Relaxed structures from a DFT study of the Pd adatom on Pd/Si-terminated Fe2P-type Pd2Si(11-21)

They can include metastable forms and reference structures, such as a clean host or a free molecule. Learned potentials proposed many of the starting structures, and made any amorphous part.

A slab (Pd73Si36), relaxed in r2SCAN with the first 42 atoms held:
109
Lattice="4.9981 14.5252 0 -8.5377 7.2626 0 0 0 23" pbc="T T F"
Si -1.527 6.855 6.5
Si -2.707 14.118 6.5
Si 4.651 14.117 6.5
Pd -7.298 8.72 6.57
Pd 0.06 8.72 6.57
Pd -1.12 15.982 6.57
Pd -5.493 10.842 7.006
Pd 1.865 10.842 7.006
Pd 0.685 18.105 7.006
Pd -1.606 4.472 7.059
Pd -3.866 6.394 7.059
Pd -2.786 11.734 7.059
Pd -5.046 13.657 7.059
Pd 2.312 13.657 7.059
Pd -3.966 18.997 7.059
Pd -1.467 1.68 7.435
Pd -6.644 6.084 7.435
Pd 0.713 6.084 7.435
Pd -2.647 8.942 7.435
Pd -0.466 13.347 7.435
Pd -3.827 16.205 7.435
Si 0.486 3.455 7.688
Si -5.206 8.296 7.688
Si 2.152 8.297 7.688
Si -0.694 10.717 7.688
Si 0.972 15.559 7.688
Si -1.874 17.98 7.688
Si -3.193 4.896 8.876
Pd -1.606 6.761 8.946
Si -4.373 12.159 8.876
Si 2.985 12.159 8.876
Pd -2.786 14.024 8.946
Pd 4.572 14.024 8.946
Pd -7.159 8.884 9.382
Pd 0.199 8.884 9.382
Pd -4.452 9.776 9.435
Pd 2.905 9.776 9.435
Pd -6.712 11.698 9.435
Pd 0.646 11.698 9.435
Pd -0.981 16.146 9.382
Pd 1.726 17.038 9.435
Pd -0.534 18.961 9.435
Si -1.153 1.546 9.94
Pd -0.966 4.147 9.892
Pd -4.262 6.975 9.889
Si -2.334 8.808 9.937
Pd -2.138 11.414 9.889
Pd -5.454 14.241 9.875
Pd 1.903 14.24 9.87
Si -3.512 16.075 9.937
Pd -3.322 18.68 9.907
Si 0.515 6.341 9.986
Si -6.837 6.351 9.975
Si -0.662 13.611 9.977
Si 1.236 10.12 11.246
Si 0.056 17.383 11.244
Si -6.12 10.126 11.25
Pd -3.366 4.705 11.389
Pd -4.541 11.973 11.363
Pd 2.803 11.974 11.375
Pd 0.111 2.312 11.833
Pd -1.448 6.721 11.764
Pd -6.181 7.75 11.807
Pd 1.177 7.748 11.808
Pd -1.073 9.573 11.823
Pd -2.628 13.968 11.765
Pd 4.723 13.976 11.762
Pd -0.003 15.009 11.81
Pd -2.25 16.826 11.829
Pd 1.186 4.901 12.137
Pd -3.836 9.282 12.063
Pd -0.028 12.16 12.109
Pd 2.345 16.533 12.06
Pd -5.013 16.555 12.063
Pd -1.21 19.425 12.104
Si -5.117 14.066 12.443
Si 2.226 14.053 12.45
Si -1.229 4.335 12.527
Si -3.944 6.793 12.464
Si -2.436 11.575 12.551
Si -3.621 18.843 12.561
Pd -5.991 10.089 13.716
Pd 1.371 10.083 13.713
Pd 0.191 17.353 13.705
Si -7.605 8.223 13.842
Si -0.249 8.222 13.829
Si -1.414 15.482 13.854
Pd 3.578 15.136 14.144
Pd -3.763 15.161 14.14
Pd -3.213 5.08 14.221
Pd -0.482 5.918 14.233
Pd -2.602 7.902 14.154
Pd 2.969 12.347 14.203
Pd -4.369 12.362 14.188
Pd -1.639 13.158 14.255
Pd -2.82 20.423 14.252
Si -2.519 2.722 14.424
Pd -5.329 7.277 14.385
Pd 2.046 7.256 14.375
Si -3.687 10.012 14.434
Pd 0.853 14.528 14.389
Si -4.857 17.267 14.431
Pd -0.179 3.12 14.46
Pd -1.309 10.402 14.456
Pd -2.486 17.666 14.459
Si -5.644 4.935 14.554
Si -6.768 12.184 14.646
Si 0.534 12.188 14.559
Pd 0.505 4.847 16.478

A slab (Pd73Si36), relaxed in r2SCAN with the first 42 atoms held:
109
Lattice="4.9981 14.5252 0 -8.5377 7.2626 0 0 0 23" pbc="T T F"
Si -1.527 6.855 6.5
Si -2.707 14.118 6.5
Si 4.651 14.117 6.5
Pd -7.298 8.72 6.57
Pd 0.06 8.72 6.57
Pd -1.12 15.982 6.57
Pd -5.493 10.842 7.006
Pd 1.865 10.842 7.006
Pd 0.685 18.105 7.006
Pd -1.606 4.472 7.059
Pd -3.866 6.394 7.059
Pd -2.786 11.734 7.059
Pd -5.046 13.657 7.059
Pd 2.312 13.657 7.059
Pd -3.966 18.997 7.059
Pd -1.467 1.68 7.435
Pd -6.644 6.084 7.435
Pd 0.713 6.084 7.435
Pd -2.647 8.942 7.435
Pd -0.466 13.347 7.435
Pd -3.827 16.205 7.435
Si 0.486 3.455 7.688
Si -5.206 8.296 7.688
Si 2.152 8.297 7.688
Si -0.694 10.717 7.688
Si 0.972 15.559 7.688
Si -1.874 17.98 7.688
Si -3.193 4.896 8.876
Pd -1.606 6.761 8.946
Si -4.373 12.159 8.876
Si 2.985 12.159 8.876
Pd -2.786 14.024 8.946
Pd 4.572 14.024 8.946
Pd -7.159 8.884 9.382
Pd 0.199 8.884 9.382
Pd -4.452 9.776 9.435
Pd 2.905 9.776 9.435
Pd -6.712 11.698 9.435
Pd 0.646 11.698 9.435
Pd -0.981 16.146 9.382
Pd 1.726 17.038 9.435
Pd -0.534 18.961 9.435
Pd -0.967 4.173 9.858
Si -6.824 6.372 9.935
Si 0.534 6.371 9.929
Pd -4.287 6.981 9.909
Pd -2.138 11.421 9.853
Si -0.641 13.642 9.932
Pd -5.462 14.239 9.906
Pd 1.899 14.246 9.907
Pd -3.324 18.691 9.864
Si -1.169 1.54 9.967
Si -2.359 8.789 9.971
Si -3.536 16.054 9.967
Si 1.257 10.108 11.25
Si -6.085 10.099 11.253
Si 0.085 17.368 11.252
Pd -3.344 4.697 11.376
Pd -4.507 11.946 11.361
Pd 2.833 11.958 11.373
Pd 0.12 2.441 11.777
Pd -1.678 6.908 11.803
Pd -6.307 7.728 11.834
Pd 1.066 7.739 11.811
Pd -1.083 9.668 11.791
Pd -2.866 14.177 11.78
Pd 4.436 14.226 11.776
Pd -0.104 15.008 11.827
Pd -2.266 16.934 11.792
Pd 1.308 4.989 12.1
Pd -3.895 9.162 12.121
Pd 0.074 12.236 12.062
Pd -5.078 16.45 12.125
Pd 2.298 16.462 12.149
Pd -1.11 19.489 12.064
Si -1.16 4.517 12.416
Si -2.349 11.721 12.415
Si -3.558 18.991 12.43
Si -5.258 13.976 12.536
Si -4.112 6.697 12.575
Si 2.066 13.973 12.569
Pd -6.192 10.195 13.707
Pd 1.14 10.229 13.707
Pd -0.057 17.478 13.721
Si -7.831 8.33 13.822
Si -0.445 8.298 13.816
Si -1.633 15.575 13.821
Pd -1.531 13.194 14.143
Pd -2.729 20.476 14.126
Pd -3.048 4.873 14.198
Pd -0.338 5.917 14.199
Pd -4.141 12.116 14.173
Pd 3.155 12.12 14.199
Pd -0.731 3.064 14.291
Pd -2.696 7.69 14.293
Pd 3.455 14.914 14.315
Pd -3.875 14.958 14.286
Si -5.46 5.227 14.442
Pd 1.892 7.674 14.44
Pd -1.761 10.38 14.357
Si 0.746 12.496 14.441
Pd -2.943 17.664 14.364
Pd -5.485 7.623 14.485
Si -6.5 12.575 14.455
Pd 0.673 14.892 14.489
Si -4.007 9.686 14.589
Si 2.085 16.917 14.625
Si -5.187 16.971 14.582
Pd 1.086 4.015 15.973

A slab (Pd73Si36), relaxed in r2SCAN with the first 42 atoms held:
109
Lattice="4.9981 14.5252 0 -8.5377 7.2626 0 0 0 23" pbc="T T F"
Si -1.527 6.855 6.5
Si -2.707 14.118 6.5
Si 4.651 14.117 6.5
Pd -7.298 8.72 6.57
Pd 0.06 8.72 6.57
Pd -1.12 15.982 6.57
Pd -5.493 10.842 7.006
Pd 1.865 10.842 7.006
Pd 0.685 18.105 7.006
Pd -1.606 4.472 7.059
Pd -3.866 6.394 7.059
Pd -2.786 11.734 7.059
Pd -5.046 13.657 7.059
Pd 2.312 13.657 7.059
Pd -3.966 18.997 7.059
Pd -1.467 1.68 7.435
Pd -6.644 6.084 7.435
Pd 0.713 6.084 7.435
Pd -2.647 8.942 7.435
Pd -0.466 13.347 7.435
Pd -3.827 16.205 7.435
Si 0.486 3.455 7.688
Si -5.206 8.296 7.688
Si 2.152 8.297 7.688
Si -0.694 10.717 7.688
Si 0.972 15.559 7.688
Si -1.874 17.98 7.688
Si -3.193 4.896 8.876
Pd -1.606 6.761 8.946
Si -4.373 12.159 8.876
Si 2.985 12.159 8.876
Pd -2.786 14.024 8.946
Pd 4.572 14.024 8.946
Pd -7.159 8.884 9.382
Pd 0.199 8.884 9.382
Pd -4.452 9.776 9.435
Pd 2.905 9.776 9.435
Pd -6.712 11.698 9.435
Pd 0.646 11.698 9.435
Pd -0.981 16.146 9.382
Pd 1.726 17.038 9.435
Pd -0.534 18.961 9.435
Si -1.146 1.556 9.93
Pd -0.959 4.159 9.906
Pd -4.269 6.979 9.867
Si -2.333 8.812 9.933
Pd -2.14 11.414 9.908
Pd -5.441 14.24 9.861
Pd 1.9 14.246 9.856
Si -3.513 16.075 9.927
Pd -3.325 18.679 9.904
Si -6.842 6.345 9.969
Si 0.526 6.354 9.968
Si -0.665 13.605 9.972
Si 0.06 17.386 11.249
Si -6.122 10.13 11.252
Si 1.228 10.137 11.252
Pd -3.367 4.714 11.374
Pd -4.545 11.977 11.376
Pd 2.797 11.992 11.362
Pd 0.117 2.305 11.825
Pd -1.388 6.664 11.777
Pd -6.175 7.74 11.793
Pd 1.21 7.772 11.777
Pd -1.077 9.539 11.833
Pd -2.635 13.981 11.804
Pd 4.73 13.976 11.781
Pd -0.001 15.005 11.791
Pd -2.247 16.819 11.809
Pd 1.165 4.907 12.15
Pd -3.837 9.29 12.064
Pd -0.05 12.149 12.12
Pd -5.001 16.614 12.1
Pd 2.35 16.559 12.062
Pd -1.204 19.412 12.124
Si -3.938 6.795 12.434
Si -5.074 14.102 12.419
Si 2.227 14.085 12.419
Si -3.616 18.843 12.534
Si -1.256 4.282 12.568
Si -2.449 11.542 12.575
Pd -5.993 10.011 13.719
Pd 1.339 10.051 13.705
Pd 0.195 17.295 13.706
Si -0.24 8.135 13.822
Si -7.618 8.152 13.822
Si -1.456 15.42 13.817
Pd -2.604 7.854 14.13
Pd 3.552 15.132 14.146
Pd -3.26 5.061 14.201
Pd -4.423 12.3 14.199
Pd 2.902 12.384 14.175
Pd -3.822 15.143 14.203
Pd -0.549 5.805 14.314
Pd 1.961 7.037 14.292
Pd -1.694 13.101 14.291
Pd -2.869 20.365 14.283
Si -2.504 2.739 14.443
Pd -5.345 7.198 14.367
Si -3.684 9.974 14.442
Pd 0.811 14.46 14.36
Pd -2.447 17.626 14.434
Pd -0.127 3.056 14.484
Pd -1.314 10.336 14.48
Si -4.802 17.392 14.453
Si -5.67 4.871 14.58
Si -6.89 12.037 14.624
Si 0.486 12.13 14.586
Pd 2.607 8.985 15.974

A slab (Pd73Si36), relaxed in r2SCAN with the first 42 atoms held:
109
Lattice="4.9981 14.5252 0 -8.5377 7.2626 0 0 0 23" pbc="T T F"
Si -1.527 6.855 6.5
Si -2.707 14.118 6.5
Si 4.651 14.117 6.5
Pd -7.298 8.72 6.57
Pd 0.06 8.72 6.57
Pd -1.12 15.982 6.57
Pd -5.493 10.842 7.006
Pd 1.865 10.842 7.006
Pd 0.685 18.105 7.006
Pd -1.606 4.472 7.059
Pd -3.866 6.394 7.059
Pd -2.786 11.734 7.059
Pd -5.046 13.657 7.059
Pd 2.312 13.657 7.059
Pd -3.966 18.997 7.059
Pd -1.467 1.68 7.435
Pd -6.644 6.084 7.435
Pd 0.713 6.084 7.435
Pd -2.647 8.942 7.435
Pd -0.466 13.347 7.435
Pd -3.827 16.205 7.435
Si 0.486 3.455 7.688
Si -5.206 8.296 7.688
Si 2.152 8.297 7.688
Si -0.694 10.717 7.688
Si 0.972 15.559 7.688
Si -1.874 17.98 7.688
Si -3.193 4.896 8.876
Pd -1.606 6.761 8.946
Si -4.373 12.159 8.876
Si 2.985 12.159 8.876
Pd -2.786 14.024 8.946
Pd 4.572 14.024 8.946
Pd -7.159 8.884 9.382
Pd 0.199 8.884 9.382
Pd -4.452 9.776 9.435
Pd 2.905 9.776 9.435
Pd -6.712 11.698 9.435
Pd 0.646 11.698 9.435
Pd -0.981 16.146 9.382
Pd 1.726 17.038 9.435
Pd -0.534 18.961 9.435
Si -1.152 1.55 9.933
Pd -0.96 4.151 9.908
Pd -4.262 6.977 9.86
Si -2.333 8.813 9.927
Pd -2.145 11.416 9.903
Pd -5.458 14.246 9.856
Pd 1.908 14.242 9.866
Si -3.506 16.081 9.93
Pd -3.318 18.684 9.906
Si 0.515 6.342 9.972
Si -6.832 6.354 9.968
Si -0.664 13.608 9.969
Si 1.24 10.123 11.248
Si -6.129 10.138 11.252
Si 0.056 17.393 11.251
Pd -3.365 4.715 11.376
Pd -4.561 11.993 11.361
Pd 2.811 11.977 11.374
Pd 0.104 2.277 11.832
Pd -1.454 6.719 11.803
Pd 1.179 7.742 11.792
Pd -6.147 7.772 11.776
Pd -1.067 9.557 11.809
Pd 4.789 13.928 11.777
Pd -2.628 13.976 11.78
Pd 0.003 15.003 11.793
Pd -2.242 16.831 11.825
Pd 1.13 4.886 12.12
Pd -3.821 9.352 12.099
Pd -0.024 12.15 12.123
Pd -5.007 16.56 12.062
Pd 2.341 16.554 12.064
Pd -1.194 19.433 12.149
Si -3.892 6.841 12.418
Si -5.13 14.086 12.418
Si 2.241 14.059 12.434
Si -2.436 11.581 12.534
Si -1.269 4.28 12.576
Si -3.615 18.808 12.569
Pd 1.376 10.035 13.706
Pd -6.016 10.052 13.707
Pd 0.186 17.276 13.719
Si -7.596 8.137 13.822
Si -0.274 8.16 13.817
Si -1.439 15.417 13.822
Pd -3.804 15.133 14.145
Pd 3.576 15.118 14.13
Pd -3.239 5.039 14.199
Pd -2.64 7.881 14.202
Pd 2.92 12.325 14.202
Pd -4.453 12.386 14.175
Pd -0.511 5.841 14.289
Pd -5.394 7.039 14.291
Pd -1.686 13.105 14.281
Pd -2.906 20.332 14.313
Si -2.504 2.712 14.443
Pd 1.994 7.2 14.36
Pd -1.267 10.366 14.434
Pd 0.836 14.464 14.367
Si -4.863 17.264 14.444
Pd -0.134 3.076 14.479
Si -3.621 10.13 14.453
Pd -2.486 17.584 14.484
Si 1.668 4.869 14.585
Si 0.51 12.136 14.579
Si -0.71 19.302 14.623
Pd -4.744 8.981 15.976

A slab (Pd73Si36), relaxed in r2SCAN with the first 42 atoms held:
109
Lattice="4.9981 14.5252 0 -8.5377 7.2626 0 0 0 23" pbc="T T F"
Si -1.527 6.855 6.5
Si -2.707 14.118 6.5
Si 4.651 14.117 6.5
Pd -7.298 8.72 6.57
Pd 0.06 8.72 6.57
Pd -1.12 15.982 6.57
Pd -5.493 10.842 7.006
Pd 1.865 10.842 7.006
Pd 0.685 18.105 7.006
Pd -1.606 4.472 7.059
Pd -3.866 6.394 7.059
Pd -2.786 11.734 7.059
Pd -5.046 13.657 7.059
Pd 2.312 13.657 7.059
Pd -3.966 18.997 7.059
Pd -1.467 1.68 7.435
Pd -6.644 6.084 7.435
Pd 0.713 6.084 7.435
Pd -2.647 8.942 7.435
Pd -0.466 13.347 7.435
Pd -3.827 16.205 7.435
Si 0.486 3.455 7.688
Si -5.206 8.296 7.688
Si 2.152 8.297 7.688
Si -0.694 10.717 7.688
Si 0.972 15.559 7.688
Si -1.874 17.98 7.688
Si -3.193 4.896 8.876
Pd -1.606 6.761 8.946
Si -4.373 12.159 8.876
Si 2.985 12.159 8.876
Pd -2.786 14.024 8.946
Pd 4.572 14.024 8.946
Pd -7.159 8.884 9.382
Pd 0.199 8.884 9.382
Pd -4.452 9.776 9.435
Pd 2.905 9.776 9.435
Pd -6.712 11.698 9.435
Pd 0.646 11.698 9.435
Pd -0.981 16.146 9.382
Pd 1.726 17.038 9.435
Pd -0.534 18.961 9.435
Pd -0.964 4.165 9.864
Si -6.819 6.379 9.933
Si 0.533 6.372 9.935
Pd -4.278 6.983 9.906
Pd -2.147 11.436 9.858
Si -0.646 13.634 9.93
Pd -5.466 14.243 9.909
Pd 1.896 14.239 9.906
Pd -3.318 18.683 9.854
Si -1.176 1.529 9.967
Si -2.349 8.802 9.967
Si -3.539 16.051 9.971
Si -6.093 10.106 11.253
Si 1.273 10.1 11.253
Si 0.077 17.371 11.25
Pd -3.344 4.695 11.373
Pd 2.851 11.946 11.361
Pd -4.523 11.959 11.376
Pd 0.094 2.408 11.792
Pd -1.74 6.962 11.776
Pd -6.28 7.746 11.826
Pd 1.051 7.728 11.834
Pd -1.059 9.703 11.777
Pd -2.856 14.169 11.803
Pd 4.495 14.175 11.78
Pd -0.113 15.003 11.811
Pd -2.263 16.93 11.791
Pd 1.249 4.963 12.064
Pd -3.88 9.2 12.149
Pd 0.128 12.251 12.1
Pd -5.074 16.426 12.121
Pd 2.28 16.451 12.125
Pd -1.106 19.498 12.062
Si -1.198 4.464 12.43
Si -2.34 11.778 12.416
Si -3.529 18.982 12.416
Si 2.101 13.977 12.535
Si -4.111 6.71 12.567
Si -5.291 13.96 12.574
Pd -6.236 10.215 13.721
Pd 1.164 10.195 13.707
Pd -0.04 17.49 13.708
Si -7.81 8.31 13.821
Si -0.473 8.327 13.821
Si -1.625 15.559 13.816
Pd -0.369 5.948 14.127
Pd -2.711 20.454 14.145
Pd -3.022 4.855 14.2
Pd -4.227 12.132 14.199
Pd 3.217 12.113 14.173
Pd -1.518 13.178 14.2
Pd -2.723 7.649 14.314
Pd -1.911 10.323 14.291
Pd -3.877 14.951 14.292
Pd 3.482 14.956 14.284
Pd -0.584 3.136 14.363
Si -5.43 5.234 14.441
Si -6.637 12.49 14.441
Pd 0.711 14.936 14.44
Pd -2.942 17.64 14.357
Pd -5.505 7.629 14.488
Pd 1.872 7.624 14.484
Si 0.86 12.575 14.454
Si -2.827 2.443 14.584
Si -4.093 9.653 14.626
Si -5.188 16.947 14.59
Pd -0.096 11.281 15.973

A slab (Pd73Si36), relaxed in r2SCAN with the first 42 atoms held:
109
Lattice="4.9981 14.5252 0 -8.5377 7.2626 0 0 0 23" pbc="T T F"
Si -1.527 6.855 6.5
Si -2.707 14.118 6.5
Si 4.651 14.117 6.5
Pd -7.298 8.72 6.57
Pd 0.06 8.72 6.57
Pd -1.12 15.982 6.57
Pd -5.493 10.842 7.006
Pd 1.865 10.842 7.006
Pd 0.685 18.105 7.006
Pd -1.606 4.472 7.059
Pd -3.866 6.394 7.059
Pd -2.786 11.734 7.059
Pd -5.046 13.657 7.059
Pd 2.312 13.657 7.059
Pd -3.966 18.997 7.059
Pd -1.467 1.68 7.435
Pd -6.644 6.084 7.435
Pd 0.713 6.084 7.435
Pd -2.647 8.942 7.435
Pd -0.466 13.347 7.435
Pd -3.827 16.205 7.435
Si 0.486 3.455 7.688
Si -5.206 8.296 7.688
Si 2.152 8.297 7.688
Si -0.694 10.717 7.688
Si 0.972 15.559 7.688
Si -1.874 17.98 7.688
Si -3.193 4.896 8.876
Pd -1.606 6.761 8.946
Si -4.373 12.159 8.876
Si 2.985 12.159 8.876
Pd -2.786 14.024 8.946
Pd 4.572 14.024 8.946
Pd -7.159 8.884 9.382
Pd 0.199 8.884 9.382
Pd -4.452 9.776 9.435
Pd 2.905 9.776 9.435
Pd -6.712 11.698 9.435
Pd 0.646 11.698 9.435
Pd -0.981 16.146 9.382
Pd 1.726 17.038 9.435
Pd -0.534 18.961 9.435
Pd -0.96 4.163 9.864
Si -6.822 6.373 9.934
Si 0.533 6.371 9.937
Pd -4.286 6.981 9.902
Pd -2.146 11.43 9.875
Si -0.645 13.632 9.923
Pd -5.467 14.239 9.905
Pd 1.9 14.241 9.902
Pd -3.329 18.707 9.86
Si -1.173 1.534 9.97
Si -2.353 8.794 9.974
Si -3.54 16.057 9.955
Si -6.097 10.103 11.249
Si 1.254 10.098 11.247
Si 0.092 17.377 11.26
Pd -3.334 4.694 11.365
Pd 2.824 11.945 11.381
Pd -4.519 11.957 11.39
Pd 0.1 2.407 11.803
Pd -1.703 6.928 11.767
Pd -6.294 7.735 11.829
Pd 1.063 7.734 11.832
Pd -1.083 9.677 11.809
Pd -2.88 14.207 11.784
Pd 4.473 14.179 11.774
Pd -0.092 14.999 11.807
Pd -2.267 16.972 11.762
Pd 1.255 4.965 12.067
Pd -3.892 9.173 12.114
Pd 0.054 12.233 12.068
Pd -5.068 16.424 12.114
Pd 2.288 16.45 12.129
Pd -1.087 19.495 12.079
Si -1.187 4.466 12.433
Si -3.55 19.018 12.433
Si -2.373 11.728 12.468
Si -4.09 6.704 12.561
Si -5.281 13.967 12.585
Si 2.1 13.969 12.566
Si -1.651 15.557 13.635
Pd -6.181 10.226 13.713
Pd 1.176 10.228 13.71
Pd -0.025 17.469 13.741
Si -7.764 8.341 13.846
Si -0.419 8.336 13.84
Pd -0.346 5.957 14.133
Pd -2.69 20.49 14.142
Pd -3.011 4.879 14.197
Pd -4.19 12.132 14.222
Pd 3.163 12.162 14.205
Pd -1.529 13.214 14.175
Pd -2.668 7.719 14.274
Pd -3.877 14.965 14.309
Pd 3.528 14.997 14.281
Pd -0.55 3.162 14.373
Si -5.417 5.241 14.441
Pd -1.724 10.406 14.395
Si -6.618 12.497 14.438
Si 0.742 12.483 14.428
Pd -2.941 17.687 14.356
Pd -5.442 7.643 14.471
Pd 1.89 7.643 14.485
Pd 0.761 14.877 14.462
Si -2.798 2.456 14.582
Si -3.976 9.711 14.575
Si -5.17 16.979 14.566
Pd -1.543 15.674 15.864

A slab (Pd73Si36), relaxed in r2SCAN with the first 42 atoms held:
109
Lattice="4.9981 14.5252 0 -8.5377 7.2626 0 0 0 23" pbc="T T F"
Si -1.527 6.855 6.5
Si -2.707 14.118 6.5
Si 4.651 14.117 6.5
Pd -7.298 8.72 6.57
Pd 0.06 8.72 6.57
Pd -1.12 15.982 6.57
Pd -5.493 10.842 7.006
Pd 1.865 10.842 7.006
Pd 0.685 18.105 7.006
Pd -1.606 4.472 7.059
Pd -3.866 6.394 7.059
Pd -2.786 11.734 7.059
Pd -5.046 13.657 7.059
Pd 2.312 13.657 7.059
Pd -3.966 18.997 7.059
Pd -1.467 1.68 7.435
Pd -6.644 6.084 7.435
Pd 0.713 6.084 7.435
Pd -2.647 8.942 7.435
Pd -0.466 13.347 7.435
Pd -3.827 16.205 7.435
Si 0.486 3.455 7.688
Si -5.206 8.296 7.688
Si 2.152 8.297 7.688
Si -0.694 10.717 7.688
Si 0.972 15.559 7.688
Si -1.874 17.98 7.688
Si -3.193 4.896 8.876
Pd -1.606 6.761 8.946
Si -4.373 12.159 8.876
Si 2.985 12.159 8.876
Pd -2.786 14.024 8.946
Pd 4.572 14.024 8.946
Pd -7.159 8.884 9.382
Pd 0.199 8.884 9.382
Pd -4.452 9.776 9.435
Pd 2.905 9.776 9.435
Pd -6.712 11.698 9.435
Pd 0.646 11.698 9.435
Pd -0.981 16.146 9.382
Pd 1.726 17.038 9.435
Pd -0.534 18.961 9.435
Si -1.157 1.55 9.921
Pd -0.963 4.159 9.899
Pd -4.254 6.975 9.862
Si -2.332 8.814 9.933
Pd -2.14 11.413 9.901
Pd -5.453 14.245 9.867
Pd 1.909 14.24 9.877
Si -3.514 16.073 9.936
Pd -3.324 18.675 9.903
Si -6.838 6.343 9.957
Si 0.521 6.35 9.972
Si -0.661 13.611 9.976
Si 1.235 10.126 11.248
Si 0.051 17.381 11.246
Si -6.115 10.139 11.259
Pd -3.377 4.702 11.382
Pd -4.549 11.987 11.366
Pd 2.809 11.983 11.391
Pd 0.106 2.317 11.804
Pd -1.442 6.695 11.774
Pd -6.137 7.745 11.763
Pd 1.18 7.746 11.804
Pd -1.072 9.554 11.828
Pd -2.613 13.963 11.767
Pd 4.762 13.967 11.785
Pd 0.008 15.006 11.809
Pd -2.252 16.817 11.831
Pd 1.155 4.896 12.128
Pd -3.834 9.315 12.079
Pd -0.039 12.153 12.113
Pd 2.351 16.538 12.069
Pd -5.016 16.559 12.067
Pd -1.231 19.418 12.114
Si -3.912 6.809 12.435
Si -5.119 14.069 12.438
Si 2.238 14.063 12.472
Si -1.264 4.316 12.565
Si -2.445 11.567 12.559
Si -3.622 18.819 12.584
Si -7.635 8.132 13.634
Pd -6.006 10.043 13.74
Pd 1.368 10.069 13.712
Pd 0.189 17.331 13.709
Si -0.238 8.204 13.848
Si -1.423 15.455 13.841
Pd -2.594 7.896 14.145
Pd -3.782 15.142 14.138
Pd -3.22 5.077 14.206
Pd -4.422 12.339 14.199
Pd 2.927 12.339 14.225
Pd 3.572 15.138 14.18
Pd -0.477 5.892 14.277
Pd -1.67 13.135 14.269
Pd -2.861 20.366 14.308
Si -2.515 2.735 14.429
Pd -5.319 7.204 14.359
Pd 2.03 7.236 14.377
Si -3.678 10.02 14.441
Pd 0.832 14.504 14.399
Si -4.86 17.26 14.44
Pd -0.156 3.14 14.456
Pd -1.303 10.385 14.464
Pd -2.479 17.621 14.48
Si -5.665 4.89 14.564
Si -6.844 12.164 14.58
Si 0.507 12.167 14.571
Pd -7.523 8.262 15.862

A slab (Pd73Si36), relaxed in r2SCAN with the first 42 atoms held:
109
Lattice="4.9981 14.5252 0 -8.5377 7.2626 0 0 0 23" pbc="T T F"
Si -1.527 6.855 6.5
Si -2.707 14.118 6.5
Si 4.651 14.117 6.5
Pd -7.298 8.72 6.57
Pd 0.06 8.72 6.57
Pd -1.12 15.982 6.57
Pd -5.493 10.842 7.006
Pd 1.865 10.842 7.006
Pd 0.685 18.105 7.006
Pd -1.606 4.472 7.059
Pd -3.866 6.394 7.059
Pd -2.786 11.734 7.059
Pd -5.046 13.657 7.059
Pd 2.312 13.657 7.059
Pd -3.966 18.997 7.059
Pd -1.467 1.68 7.435
Pd -6.644 6.084 7.435
Pd 0.713 6.084 7.435
Pd -2.647 8.942 7.435
Pd -0.466 13.347 7.435
Pd -3.827 16.205 7.435
Si 0.486 3.455 7.688
Si -5.206 8.296 7.688
Si 2.152 8.297 7.688
Si -0.694 10.717 7.688
Si 0.972 15.559 7.688
Si -1.874 17.98 7.688
Si -3.193 4.896 8.876
Pd -1.606 6.761 8.946
Si -4.373 12.159 8.876
Si 2.985 12.159 8.876
Pd -2.786 14.024 8.946
Pd 4.572 14.024 8.946
Pd -7.159 8.884 9.382
Pd 0.199 8.884 9.382
Pd -4.452 9.776 9.435
Pd 2.905 9.776 9.435
Pd -6.712 11.698 9.435
Pd 0.646 11.698 9.435
Pd -0.981 16.146 9.382
Pd 1.726 17.038 9.435
Pd -0.534 18.961 9.435
Pd -0.967 4.175 9.863
Si -6.82 6.373 9.937
Si 0.533 6.372 9.943
Pd -4.278 6.978 9.916
Pd -2.136 11.421 9.852
Si -0.643 13.638 9.93
Pd 1.893 14.241 9.911
Pd -5.487 14.251 9.9
Pd -3.321 18.687 9.859
Si -1.176 1.533 9.967
Si -2.36 8.789 9.991
Si -3.534 16.056 9.977
Si -6.092 10.106 11.224
Si 0.079 17.365 11.249
Si 1.265 10.096 11.253
Pd -4.519 11.96 11.323
Pd -3.337 4.686 11.382
Pd 2.844 11.941 11.371
Pd 0.087 2.429 11.786
Pd -1.736 6.948 11.797
Pd -6.291 7.739 11.827
Pd 1.04 7.739 11.841
Pd -1.075 9.688 11.803
Pd -2.934 14.216 11.77
Pd 4.463 14.195 11.767
Pd -0.133 14.995 11.831
Pd -2.26 16.951 11.808
Pd 1.287 4.991 12.094
Pd 0.098 12.231 12.067
Pd -5.078 16.411 12.117
Pd 2.279 16.426 12.109
Pd -1.099 19.503 12.064
Pd -3.883 9.203 12.154
Si -1.168 4.499 12.436
Si -2.35 11.765 12.388
Si -3.539 19.011 12.431
Si -4.092 6.729 12.585
Si -5.304 13.942 12.592
Si 2.086 13.967 12.566
Pd -6.195 10.193 13.609
Pd 1.174 10.233 13.729
Pd 0.012 17.519 13.713
Si -7.784 8.343 13.817
Si -0.43 8.36 13.859
Si -1.581 15.64 13.862
Pd -0.33 5.982 14.148
Pd -4.136 12.234 14.065
Pd -1.487 13.261 14.103
Pd -2.701 20.502 14.133
Pd -3.001 4.934 14.195
Pd 3.176 12.171 14.19
Pd -2.685 7.778 14.316
Pd -1.777 10.459 14.35
Pd -3.831 15.032 14.29
Pd 3.514 15.015 14.276
Pd -0.52 3.179 14.372
Si -5.43 5.257 14.44
Si 0.765 12.526 14.433
Pd -2.903 17.714 14.378
Pd 1.925 7.622 14.466
Pd -5.463 7.656 14.486
Pd 0.748 14.935 14.464
Si -2.776 2.499 14.552
Si -6.632 12.448 14.578
Si -5.154 17.001 14.563
Si -4.024 9.76 14.711
Pd -5.537 10.983 16.1
